Relaxed structures: P-4m2 CdZnTe2(100) [zincblende (110)] on P31c Si3N4(10-10)

3 cells of CdZnTe2(100) on 2 of Si3N4(10-10), with [011] along [1-210]; the film is strained by +3.1% and −0.5% in the plane and −0.6% along its normal. The learned potential PET-MAD placed the film on the substrate, for up to three pairs of terminations. DFT then relaxed up to 6 Å on each side of the interface, with the rest of the substrate held and the rest of the film rigid, and the same atoms of each slab alone.

The interface (15 Cd, 96 N, 72 Si, 30 Te and 15 Zn atoms), relaxed in r2SCAN+rVV10:
228
Lattice="0 7.7442 0 -11.2272 0 0 0 0 56" pbc="T T F"
Si -5.657 0.753 7.506
Si -0.044 0.753 7.506
N -9.63 1.053 7.648
N -4.016 1.053 7.648
N -9.039 3.832 7.783
N -3.425 3.832 7.783
N -6.952 1.631 7.978
N -1.338 1.631 7.978
N -11.148 6.882 7.998
N -5.534 6.882 7.998
Si -8.588 2.337 8.13
Si -2.974 2.337 8.13
N -8.276 6.314 8.355
N -2.663 6.314 8.355
Si -9.547 7.311 8.609
Si -3.933 7.311 8.609
Si -8.569 4.718 9.098
Si -2.955 4.718 9.098
Si -6.773 6.425 9.117
Si -1.159 6.425 9.117
Si -6.821 1.581 9.797
Si -1.208 1.581 9.797
N -6.881 4.861 9.794
N -1.267 4.861 9.794
N -8.334 2.305 9.947
N -2.721 2.305 9.947
N -11.06 2.429 10.285
N -5.447 2.429 10.285
N -9.642 7.73 10.278
N -6.766 7.704 10.292
N -4.028 7.73 10.278
N -1.152 7.704 10.292
N -9.76 4.974 10.412
N -4.146 4.974 10.412
Si -5.645 4.106 10.723
Si -0.031 4.106 10.723
Si -9.627 1.611 10.809
Si -4.014 1.611 10.809
Si -9.611 6.413 11.362
Si -3.997 6.413 11.362
Si -6.785 7.4 11.964
Si -1.172 7.4 11.964
N -11.004 6.506 12.383
N -8.209 6.502 12.36
N -5.39 6.506 12.383
N -2.595 6.502 12.36
N -9.697 1.687 12.531
N -4.083 1.687 12.531
N -5.929 3.872 12.455
N -0.316 3.872 12.455
N -6.89 1.158 12.836
N -1.277 1.158 12.836
Si -5.615 2.301 13.106
Si -0.001 2.301 13.106
Si -5.615 5.221 13.49
Si -0.001 5.221 13.49
Si -8.422 1.349 13.656
Si -2.808 1.349 13.656
Si -8.422 6.173 14.04
Si -2.808 6.173 14.04
N -9.697 5.03 14.31
N -4.083 5.03 14.31
N -6.89 5.559 14.616
N -1.277 5.559 14.616
N -8.736 0 14.691
N -3.123 0 14.691
N -8.203 2.628 14.814
N -2.589 2.628 14.814
N -11.009 2.664 14.793
N -5.396 2.664 14.793
Si -9.587 3.558 15.227
Si -3.973 3.558 15.227
Si -6.78 2.557 15.805
Si -1.166 2.557 15.805
Si -6.78 5.501 16.348
Si -1.166 5.501 16.348
Si -8.422 0.222 16.377
Si -2.808 0.222 16.377
N -6.89 1.028 16.621
N -1.277 1.028 16.621
N -9.584 3.872 16.926
N -6.777 3.872 16.926
N -3.97 3.872 16.926
N -1.163 3.872 16.926
N -11.009 6.324 16.947
N -8.203 6.324 16.905
N -5.396 6.324 16.947
N -2.589 6.324 16.905
N -9.697 1.028 17.232
N -4.083 1.028 17.232
Si -5.615 0.222 17.476
Si -0.001 0.222 17.476
Si -9.587 5.501 17.505
Si -3.973 5.501 17.505
Si -9.587 2.557 18.048
Si -3.973 2.557 18.048
Si -6.78 3.558 18.626
Si -1.166 3.558 18.626
N -11.009 2.628 19.039
N -5.396 2.628 19.039
N -8.203 2.664 19.06
N -2.589 2.664 19.06
N -5.929 0 19.162
N -0.316 0 19.162
N -9.697 5.559 19.237
N -4.083 5.559 19.237
N -6.89 5.03 19.542
N -1.277 5.03 19.542
Si -5.615 6.173 19.813
Si -0.001 6.173 19.813
Si -5.615 1.349 20.197
Si -0.001 1.349 20.197
Si -8.422 5.221 20.363
Si -2.808 5.221 20.363
Si -8.422 2.301 20.747
Si -2.808 2.301 20.747
N -9.697 1.158 21.017
N -4.083 1.158 21.017
N -6.866 1.729 21.349
N -1.274 1.694 21.315
N -8.71 3.88 21.428
N -3.119 3.875 21.406
N -11.008 6.51 21.497
N -8.204 6.505 21.502
N -5.4 6.51 21.495
N -2.572 6.493 21.506
Si -9.596 7.422 21.923
Si -3.967 7.409 21.896
Si -6.796 6.424 22.502
Si -1.161 6.415 22.527
Si -1.181 1.637 23.049
Si -6.81 1.655 23.088
Si -8.435 4.111 23.14
Si -2.817 4.099 23.104
N -1.295 4.918 23.418
N -6.935 4.964 23.463
N -9.619 0.005 23.6
N -6.807 0.01 23.583
N -1.164 0.011 23.606
N -2.62 2.446 23.582
N -8.245 2.453 23.647
N -3.963 7.725 23.561
N -11.073 2.508 23.691
N -5.507 2.369 23.989
N -9.699 4.892 24.041
N -4.047 4.888 23.998
Si -9.675 1.639 24.139
Si -3.952 1.578 24.157
Si -0.043 4.132 24.394
Si -5.668 4.614 24.655
Si -3.924 6.444 24.722
Si -9.669 6.453 24.785
Si -6.739 7.308 25.24
Si -1.144 7.383 25.308
N -5.46 6.271 25.494
N -11.028 6.532 25.744
Si -5.682 2.234 25.816
N -2.695 6.798 25.822
N -8.323 6.874 25.815
N -4.125 1.502 25.902
N -9.791 1.619 25.939
N -0.352 3.791 26.05
N -6.85 1.046 26.24
N -5.916 3.824 26.154
N -1.371 1.081 26.269
Si -8.495 0.71 26.439
Si -0.133 2.225 26.588
Si -2.962 0.552 26.708
Cd -11.003 5.302 27.563
Cd -5.346 5.257 27.74
Te -8.127 5.059 28.49
Te -3.632 7.242 28.89
Te -11.221 1.769 29.067
Cd -8.59 2.572 29.361
Te -3.918 3.472 30.3
Te -0.202 5.873 30.444
Zn -4.732 1.029 30.731
Zn -1.261 3.479 30.732
Te -7.411 0.593 30.762
Zn -8.805 5.926 30.839
Cd -4.828 4.657 32.69
Cd -8.69 2.122 32.832
Cd -1.2 7.26 32.761
Te -0.304 2.201 32.872
Te -7.705 4.768 32.904
Te -4.01 7.384 32.878
Te -7.616 0.738 35.021
Zn -4.919 0.856 35.021
Te -3.874 3.32 35.021
Zn -1.177 3.437 35.021
Te -0.131 5.901 35.021
Zn -8.661 6.019 35.021
Cd -8.685 2.141 37.223
Te -0.297 2.236 37.223
Cd -4.942 4.722 37.223
Te -7.781 4.817 37.223
Cd -1.2 7.303 37.223
Te -4.039 7.398 37.223
Te -7.616 0.738 39.425
Zn -4.919 0.856 39.425
Te -3.874 3.32 39.425
Zn -1.177 3.437 39.425
Te -0.131 5.901 39.425
Zn -8.661 6.019 39.425
Cd -8.685 2.141 41.627
Te -0.297 2.236 41.627
Cd -4.942 4.722 41.627
Te -7.781 4.817 41.627
Cd -1.2 7.303 41.627
Te -4.039 7.398 41.627
Te -7.616 0.738 43.829
Zn -4.919 0.856 43.829
Te -3.874 3.32 43.829
Zn -1.177 3.437 43.829
Te -0.131 5.901 43.829
Zn -8.661 6.019 43.829
Te -0.27 2.186 45.98
Te -7.755 4.768 45.98
Te -4.013 7.349 45.98
Cd -8.648 2.082 46.123
Cd -4.906 4.663 46.123
Cd -1.163 7.244 46.123
Zn -5.184 1.192 47.685
Zn -1.442 3.774 47.685
Zn -8.927 6.355 47.685
Te -7.679 0.806 48.443
Te -3.937 3.387 48.443
Te -0.195 5.969 48.443

The strained slab of P-4m2 CdZnTe2(100) [zincblende (110)] alone (15 Cd, 30 Te and 15 Zn atoms), relaxed in r2SCAN+rVV10:
60
Lattice="0 7.7442 0 -11.2272 0 0 0 0 33.6" pbc="T T F"
Te -0.433 2.394 6.731
Te -7.919 4.976 6.731
Te -4.177 7.557 6.733
Cd -8.996 2.535 7.438
Cd -5.257 5.116 7.443
Cd -1.513 7.696 7.438
Zn -4.928 0.871 9.002
Zn -1.187 3.45 9.001
Zn -8.671 6.035 9.002
Te -7.634 0.758 9.065
Te -3.892 3.337 9.063
Te -0.149 5.919 9.065
Te -0.324 2.248 11.237
Te -7.807 4.832 11.237
Te -4.066 7.411 11.236
Cd -8.714 2.152 11.281
Cd -4.97 4.73 11.281
Cd -1.229 7.313 11.281
Te -7.619 0.744 13.447
Zn -4.922 0.861 13.447
Te -3.877 3.325 13.447
Zn -1.18 3.442 13.447
Te -0.135 5.906 13.447
Zn -8.665 6.024 13.447
Cd -8.688 2.146 15.649
Te -0.3 2.241 15.649
Cd -4.946 4.727 15.649
Te -7.785 4.822 15.649
Cd -1.203 7.309 15.649
Te -4.042 7.403 15.649
Te -7.619 0.744 17.851
Zn -4.922 0.861 17.851
Te -3.877 3.325 17.851
Zn -1.18 3.442 17.851
Te -0.135 5.906 17.851
Zn -8.665 6.024 17.851
Cd -8.688 2.146 20.053
Te -0.3 2.241 20.053
Cd -4.946 4.727 20.053
Te -7.785 4.822 20.053
Cd -1.203 7.309 20.053
Te -4.042 7.403 20.053
Te -7.619 0.744 22.255
Zn -4.922 0.861 22.255
Te -3.877 3.325 22.255
Zn -1.18 3.442 22.255
Te -0.135 5.906 22.255
Zn -8.665 6.024 22.255
Te -0.274 2.191 24.406
Te -7.759 4.773 24.406
Te -4.016 7.354 24.406
Cd -8.651 2.087 24.549
Cd -4.909 4.668 24.549
Cd -1.167 7.249 24.549
Zn -5.188 1.197 26.111
Zn -1.446 3.779 26.111
Zn -8.93 6.36 26.111
Te -7.683 0.811 26.869
Te -3.94 3.392 26.869
Te -0.198 5.974 26.869

The interface (15 Cd, 96 N, 72 Si, 30 Te and 15 Zn atoms), relaxed in r2SCAN+rVV10:
228
Lattice="0 7.7442 0 -11.2272 0 0 0 0 56" pbc="T T F"
Si -5.657 0.753 7.415
Si -0.044 0.753 7.415
N -9.63 1.053 7.557
N -4.016 1.053 7.557
N -9.039 3.832 7.691
N -3.425 3.832 7.691
N -6.952 1.631 7.887
N -1.338 1.631 7.887
N -11.148 6.882 7.906
N -5.534 6.882 7.906
Si -8.588 2.337 8.039
Si -2.974 2.337 8.039
N -8.276 6.314 8.263
N -2.663 6.314 8.263
Si -9.547 7.311 8.517
Si -3.933 7.311 8.517
Si -8.569 4.718 9.007
Si -2.955 4.718 9.007
Si -6.773 6.425 9.026
Si -1.159 6.425 9.026
Si -6.821 1.581 9.705
Si -1.208 1.581 9.705
N -6.881 4.861 9.702
N -1.267 4.861 9.702
N -8.334 2.305 9.856
N -2.721 2.305 9.856
N -11.06 2.429 10.194
N -5.447 2.429 10.194
N -9.642 7.73 10.187
N -6.766 7.704 10.2
N -4.028 7.73 10.187
N -1.152 7.704 10.2
N -9.76 4.974 10.32
N -4.146 4.974 10.32
Si -5.645 4.106 10.632
Si -0.031 4.106 10.632
Si -9.627 1.611 10.718
Si -4.014 1.611 10.718
Si -9.611 6.413 11.27
Si -3.997 6.413 11.27
Si -6.785 7.4 11.873
Si -1.172 7.4 11.873
N -11.004 6.506 12.292
N -8.209 6.502 12.269
N -5.39 6.506 12.292
N -2.595 6.502 12.269
N -9.697 1.687 12.439
N -4.083 1.687 12.439
N -5.929 3.872 12.364
N -0.316 3.872 12.364
N -6.89 1.158 12.744
N -1.277 1.158 12.744
Si -5.615 2.301 13.015
Si -0.001 2.301 13.015
Si -5.615 5.221 13.399
Si -0.001 5.221 13.399
Si -8.422 1.349 13.564
Si -2.808 1.349 13.564
Si -8.422 6.173 13.948
Si -2.808 6.173 13.948
N -9.697 5.03 14.219
N -4.083 5.03 14.219
N -6.89 5.559 14.524
N -1.277 5.559 14.524
N -8.736 0 14.599
N -3.123 0 14.599
N -8.203 2.628 14.722
N -2.589 2.628 14.722
N -11.009 2.664 14.701
N -5.396 2.664 14.701
Si -9.587 3.558 15.135
Si -3.973 3.558 15.135
Si -6.78 2.557 15.713
Si -1.166 2.557 15.713
Si -8.422 0.222 16.285
Si -2.808 0.222 16.285
Si -6.78 5.501 16.257
Si -1.166 5.501 16.257
N -6.89 1.028 16.53
N -1.277 1.028 16.53
N -9.584 3.872 16.835
N -6.777 3.872 16.835
N -3.97 3.872 16.835
N -1.163 3.872 16.835
N -8.203 6.324 16.814
N -2.589 6.324 16.814
N -11.009 6.324 16.856
N -5.396 6.324 16.856
N -9.697 1.028 17.14
N -4.083 1.028 17.14
Si -5.615 0.222 17.384
Si -0.001 0.222 17.384
Si -9.587 5.501 17.413
Si -3.973 5.501 17.413
Si -9.587 2.557 17.956
Si -3.973 2.557 17.956
Si -6.78 3.558 18.534
Si -1.166 3.558 18.534
N -11.009 2.628 18.948
N -5.396 2.628 18.948
N -8.203 2.664 18.969
N -2.589 2.664 18.969
N -5.929 0 19.07
N -0.316 0 19.07
N -9.697 5.559 19.146
N -4.083 5.559 19.146
N -6.89 5.03 19.451
N -1.277 5.03 19.451
Si -5.615 6.173 19.721
Si -0.001 6.173 19.721
Si -5.615 1.349 20.105
Si -0.001 1.349 20.105
Si -8.422 5.221 20.271
Si -2.808 5.221 20.271
Si -8.422 2.301 20.655
Si -2.808 2.301 20.655
N -9.697 1.158 20.925
N -4.083 1.158 20.925
N -6.9 1.669 21.214
N -1.251 1.733 21.252
N -8.75 3.876 21.318
N -3.1 3.88 21.332
N -11.016 6.505 21.405
N -8.199 6.498 21.416
N -5.406 6.522 21.406
N -2.595 6.504 21.401
Si -9.593 7.408 21.816
Si -3.986 7.417 21.834
Si -6.788 6.424 22.428
Si -1.192 6.431 22.405
Si -6.787 1.614 22.938
Si -1.207 1.644 22.991
Si -8.456 4.096 23.021
Si -2.82 4.103 23.039
N -6.921 4.91 23.266
N -1.333 4.969 23.367
N -1.22 0.004 23.48
N -8.218 2.438 23.475
N -2.631 2.45 23.545
N -5.411 2.463 23.487
N -9.578 7.715 23.491
N -4.024 7.718 23.514
N -6.791 7.742 23.551
N -11.121 2.375 23.878
N -4.099 4.889 23.92
Si -9.566 1.588 24.036
N -9.656 4.863 23.998
Si -4.035 1.603 24.063
Si -5.649 4.077 24.122
Si -0.103 4.679 24.597
Si -4.048 6.441 24.718
Si -9.584 6.453 24.696
Si -1.205 7.295 25.154
Si -6.775 7.391 25.26
N -11.137 6.258 25.389
Si -0.122 2.154 25.662
N -6.056 3.724 25.738
N -5.438 6.51 25.693
N -9.718 1.59 25.777
N -4.168 1.566 25.813
N -2.748 6.828 25.763
N -8.352 6.864 25.817
N -0.535 3.739 26.029
N -1.247 1 26.094
N -6.923 1.072 26.28
Si -5.676 2.226 26.376
Si -2.912 0.644 26.611
Si -8.566 0.667 26.617
Zn -5.675 5.124 26.959
Te -1.823 4.118 27.616
Zn -2.492 1.429 28.72
Te -5.542 3.159 28.813
Te -9.491 0.718 28.935
Zn -8.043 2.792 29.406
Cd -0.815 4.329 30.309
Te -5.344 6.708 30.626
Cd -8.068 6.957 30.898
Te -9.287 4.396 30.969
Cd -4.7 1.567 31.229
Te -1.887 1.79 31.161
Te -1.949 5.562 32.815
Zn -4.679 5.663 32.949
Te -9.507 0.5 32.999
Zn -0.984 0.226 33.119
Zn -8.533 2.951 33.077
Te -5.856 3.205 33.111
Te -1.868 1.617 35.212
Cd -4.707 1.712 35.213
Te -9.353 4.199 35.212
Cd -0.965 4.293 35.213
Te -5.611 6.78 35.212
Cd -8.45 6.875 35.213
Zn -0.988 0.415 37.414
Te -9.518 0.533 37.415
Zn -8.473 2.997 37.414
Te -5.776 3.114 37.415
Zn -4.731 5.578 37.414
Te -2.034 5.696 37.415
Te -1.868 1.617 39.616
Cd -4.707 1.712 39.617
Te -9.353 4.199 39.616
Cd -0.965 4.293 39.617
Te -5.611 6.78 39.616
Cd -8.45 6.875 39.617
Zn -0.988 0.415 41.818
Te -9.518 0.533 41.819
Zn -8.473 2.997 41.818
Te -5.776 3.114 41.819
Zn -4.731 5.578 41.818
Te -2.034 5.696 41.819
Te -1.868 1.617 44.02
Cd -4.707 1.712 44.021
Te -9.353 4.199 44.02
Cd -0.965 4.293 44.021
Te -5.611 6.78 44.02
Cd -8.45 6.875 44.021
Te -9.53 0.536 46.221
Te -5.788 3.117 46.221
Te -2.046 5.699 46.221
Zn -1.011 0.426 46.261
Zn -8.496 3.007 46.261
Zn -4.753 5.588 46.261
Cd -4.427 1.335 47.848
Cd -0.685 3.917 47.848
Cd -8.169 6.498 47.848
Te -1.758 1.464 48.543
Te -9.243 4.045 48.543
Te -5.501 6.627 48.543

The strained slab of P-4m2 CdZnTe2(100) [zincblende (110)] alone (15 Cd, 30 Te and 15 Zn atoms), relaxed in r2SCAN+rVV10:
60
Lattice="0 7.7442 0 -11.2272 0 0 0 0 33.6" pbc="T T F"
Te -9.912 0.223 6.731
Te -6.169 2.8 6.728
Te -2.427 5.384 6.729
Zn -8.659 2.41 7.501
Zn -4.918 4.988 7.502
Zn -1.173 7.573 7.502
Cd -5.187 1.504 9.029
Cd -1.446 4.088 9.029
Cd -8.93 6.668 9.03
Te -2.346 1.409 9.213
Te -9.834 3.99 9.213
Te -6.09 6.571 9.214
Te -9.978 0.283 11.315
Te -6.237 2.864 11.314
Te -2.496 5.446 11.314
Zn -1.447 0.165 11.384
Zn -8.93 2.747 11.384
Zn -5.187 5.327 11.384
Te -2.347 1.394 13.541
Cd -5.186 1.488 13.542
Te -9.832 3.975 13.541
Cd -1.444 4.07 13.542
Te -6.09 6.556 13.541
Cd -8.929 6.651 13.542
Zn -1.468 0.192 15.743
Te -9.998 0.309 15.743
Zn -8.952 2.773 15.743
Te -6.255 2.891 15.743
Zn -5.21 5.355 15.743
Te -2.513 5.472 15.743
Te -2.347 1.394 17.945
Cd -5.186 1.488 17.946
Te -9.832 3.975 17.945
Cd -1.444 4.07 17.946
Te -6.09 6.556 17.945
Cd -8.929 6.651 17.946
Zn -1.468 0.192 20.147
Te -9.998 0.309 20.147
Zn -8.952 2.773 20.147
Te -6.255 2.891 20.147
Zn -5.21 5.355 20.147
Te -2.513 5.472 20.147
Te -2.347 1.394 22.349
Cd -5.186 1.488 22.35
Te -9.832 3.975 22.349
Cd -1.444 4.07 22.35
Te -6.09 6.556 22.349
Cd -8.929 6.651 22.35
Te -10.01 0.312 24.55
Te -6.267 2.894 24.55
Te -2.525 5.475 24.55
Zn -1.49 0.202 24.59
Zn -8.975 2.784 24.59
Zn -5.232 5.365 24.59
Cd -4.906 1.112 26.177
Cd -1.164 3.693 26.177
Cd -8.649 6.275 26.177
Te -2.238 1.241 26.872
Te -9.722 3.822 26.872
Te -5.98 6.403 26.872

The interface (15 Cd, 96 N, 72 Si, 30 Te and 15 Zn atoms), relaxed in r2SCAN+rVV10:
228
Lattice="0 7.7442 0 -11.2272 0 0 0 0 56" pbc="T T F"
N -10.384 6.242 7.28
N -4.771 6.242 7.28
N -9.709 1.291 7.463
N -4.096 1.291 7.463
N -8.443 3.973 7.861
N -2.829 3.973 7.861
Si -10.549 0.008 7.971
Si -4.936 0.008 7.971
Si -9.388 5.329 8.163
Si -3.775 5.329 8.163
Si -9.474 2.566 8.473
Si -3.86 2.566 8.473
Si -7.068 3.574 9.13
Si -1.454 3.574 9.13
N -11.09 2.799 9.368
N -5.476 2.799 9.368
N -5.782 0 9.514
N -0.168 0 9.514
N -8.212 2.407 9.67
N -2.599 2.407 9.67
N -9.683 5.553 9.837
N -4.07 5.553 9.837
N -6.954 5.07 10.035
N -1.34 5.07 10.035
Si -5.631 6.179 10.291
Si -0.017 6.179 10.291
Si -5.647 1.431 10.559
Si -0.034 1.431 10.559
Si -8.431 5.232 10.954
Si -2.817 5.232 10.954
Si -8.442 2.238 11.32
Si -2.828 2.238 11.32
N -9.784 1.181 11.532
N -4.171 1.181 11.532
N -6.88 1.651 11.819
N -1.266 1.651 11.819
N -8.733 3.848 11.924
N -3.12 3.848 11.924
N -11.046 6.541 11.978
N -5.433 6.541 11.978
N -8.233 6.516 12.073
N -2.62 6.516 12.073
Si -9.64 7.454 12.435
Si -4.027 7.454 12.435
Si -6.78 6.429 13.02
Si -1.166 6.429 13.02
Si -6.78 1.629 13.563
Si -1.166 1.629 13.563
Si -8.422 4.094 13.592
Si -2.808 4.094 13.592
N -6.89 4.9 13.836
N -1.277 4.9 13.836
N -9.584 0 14.142
N -6.777 0 14.142
N -3.97 0 14.142
N -1.163 0 14.142
N -8.203 2.452 14.12
N -2.589 2.452 14.12
N -11.009 2.452 14.162
N -5.396 2.452 14.162
N -9.697 4.9 14.447
N -4.083 4.9 14.447
Si -9.587 1.629 14.72
Si -3.973 1.629 14.72
Si -5.615 4.094 14.691
Si -0.001 4.094 14.691
Si -9.587 6.429 15.263
Si -3.973 6.429 15.263
Si -6.78 7.431 15.841
Si -1.166 7.431 15.841
N -11.009 6.5 16.254
N -8.203 6.536 16.275
N -5.396 6.5 16.254
N -2.589 6.536 16.275
N -5.929 3.872 16.377
N -0.316 3.872 16.377
N -9.697 1.687 16.452
N -4.083 1.687 16.452
N -6.89 1.158 16.758
N -1.277 1.158 16.758
Si -5.615 2.301 17.028
Si -0.001 2.301 17.028
Si -5.615 5.221 17.412
Si -0.001 5.221 17.412
Si -8.422 1.349 17.578
Si -2.808 1.349 17.578
Si -8.422 6.173 17.962
Si -2.808 6.173 17.962
N -9.697 5.03 18.232
N -4.083 5.03 18.232
N -6.89 5.559 18.537
N -1.277 5.559 18.537
N -8.736 0 18.613
N -3.123 0 18.613
N -8.203 2.628 18.735
N -2.589 2.628 18.735
N -11.009 2.664 18.714
N -5.396 2.664 18.714
Si -9.587 3.558 19.149
Si -3.973 3.558 19.149
Si -6.78 2.557 19.727
Si -1.166 2.557 19.727
Si -8.422 0.222 20.299
Si -2.808 0.222 20.299
Si -6.78 5.501 20.27
Si -1.166 5.501 20.27
N -6.89 1.028 20.543
N -1.277 1.028 20.543
N -9.584 3.872 20.848
N -6.777 3.872 20.848
N -3.97 3.872 20.848
N -1.163 3.872 20.848
N -8.203 6.324 20.827
N -2.589 6.324 20.827
N -11.009 6.324 20.869
N -5.396 6.324 20.869
N -9.697 1.028 21.153
N -4.083 1.028 21.153
Si -5.615 0.222 21.398
Si -0.001 0.222 21.398
Si -9.587 5.501 21.426
Si -3.973 5.501 21.426
Si -9.6 2.556 21.98
Si -3.953 2.563 21.967
Si -6.798 3.541 22.525
Si -1.173 3.6 22.574
N -5.41 2.63 22.909
N -8.209 2.636 23.009
N -11.01 2.652 22.98
N -2.586 2.704 22.996
N -5.986 7.726 23.033
N -0.277 0.02 23.108
N -4.117 5.551 23.146
N -9.743 5.488 23.198
N -6.934 5.012 23.405
N -1.325 5.064 23.522
Si -5.666 6.151 23.659
Si -0.032 6.187 23.799
Si -5.575 1.326 24.005
Si -0.005 1.384 24.158
Si -8.423 5.17 24.291
Si -2.885 5.261 24.346
Si -8.347 2.228 24.693
Si -2.811 2.346 24.692
N -4.051 1.152 24.758
N -9.691 1.194 25.023
N -6.793 1.576 25.211
N -1.242 1.796 25.287
N -8.239 6.521 25.332
N -5.49 6.513 25.32
N -8.455 3.795 25.443
N -3.231 3.894 25.359
N -11.088 6.607 25.496
N -2.737 6.584 25.465
Si -9.61 7.407 25.834
Si -4.157 7.507 25.784
Si -6.836 6.458 26.386
Si -1.326 6.493 26.521
Si -6.336 1.319 26.861
Si -7.497 3.861 26.872
Si -1.304 1.605 27.047
Si -2.798 4.024 27.056
N -4.959 0.434 27.22
N -1.382 4.959 27.205
N -6.773 5.179 27.42
N -1.453 0.032 27.614
N -2.681 2.42 27.561
N -7.178 2.457 27.712
Te -8.729 7.405 28.289
Zn -3.415 0.788 28.469
Te -10.946 2.828 28.788
Te -4 5.283 28.973
Zn -8.486 2.135 29.165
Zn -1.326 5.162 29.158
Cd -0.829 1.3 30.871
Cd -4.674 3.575 30.985
Te -3.652 1.012 31.067
Cd -8.617 5.959 31.14
Te -7.516 3.419 31.198
Te -0.148 6.289 31.156
Te -7.388 7.576 33.125
Te -3.675 5.025 33.228
Zn -4.659 7.479 33.219
Zn -8.504 2.284 33.338
Te -11.151 2.509 33.26
Zn -1.009 4.953 33.279
Te -3.814 0.977 35.435
Cd -0.975 1.072 35.436
Te -7.556 3.559 35.435
Cd -4.717 3.653 35.436
Te -0.071 6.14 35.435
Cd -8.46 6.235 35.436
Zn -8.436 2.357 37.637
Te -11.133 2.474 37.638
Zn -0.951 4.938 37.637
Te -3.648 5.056 37.638
Zn -4.694 7.519 37.637
Te -7.391 7.637 37.638
Te -3.814 0.977 39.839
Cd -0.975 1.072 39.84
Te -7.556 3.559 39.839
Cd -4.717 3.653 39.84
Te -0.071 6.14 39.839
Cd -8.46 6.235 39.84
Zn -8.436 2.357 42.041
Te -11.133 2.474 42.042
Zn -0.951 4.938 42.041
Te -3.648 5.056 42.042
Zn -4.694 7.519 42.041
Te -7.391 7.637 42.042
Te -3.814 0.977 44.243
Cd -0.975 1.072 44.244
Te -7.556 3.559 44.243
Cd -4.717 3.653 44.244
Te -0.071 6.14 44.243
Cd -8.46 6.235 44.244
Te -11.121 2.477 46.444
Te -3.636 5.059 46.444
Te -7.379 7.64 46.444
Zn -8.414 2.367 46.484
Zn -0.929 4.948 46.484
Zn -4.671 7.53 46.484
Cd -1.255 0.695 48.071
Cd -4.997 3.277 48.071
Cd -8.74 5.858 48.071
Te -3.924 0.824 48.766
Te -7.666 3.405 48.766
Te -0.181 5.987 48.766
